Relaxed crystal structures

NiCoGeO4 (Imma), relaxed in r2SCAN+U:
{"group": "Imma", "cell": {"a": 5.862, "b": 5.88, "c": 8.382}, "sites": [["Co", "4e", 0, 0.25, 0.1133], ["Ni", "4b", 0, 0, 0.5], ["Ge", "4d", 0.25, 0.25, 0.75], ["O", "8h", 0, 0.5302, 0.2524], ["O", "8i", 0.2639, 0.25, 0.9707]]}
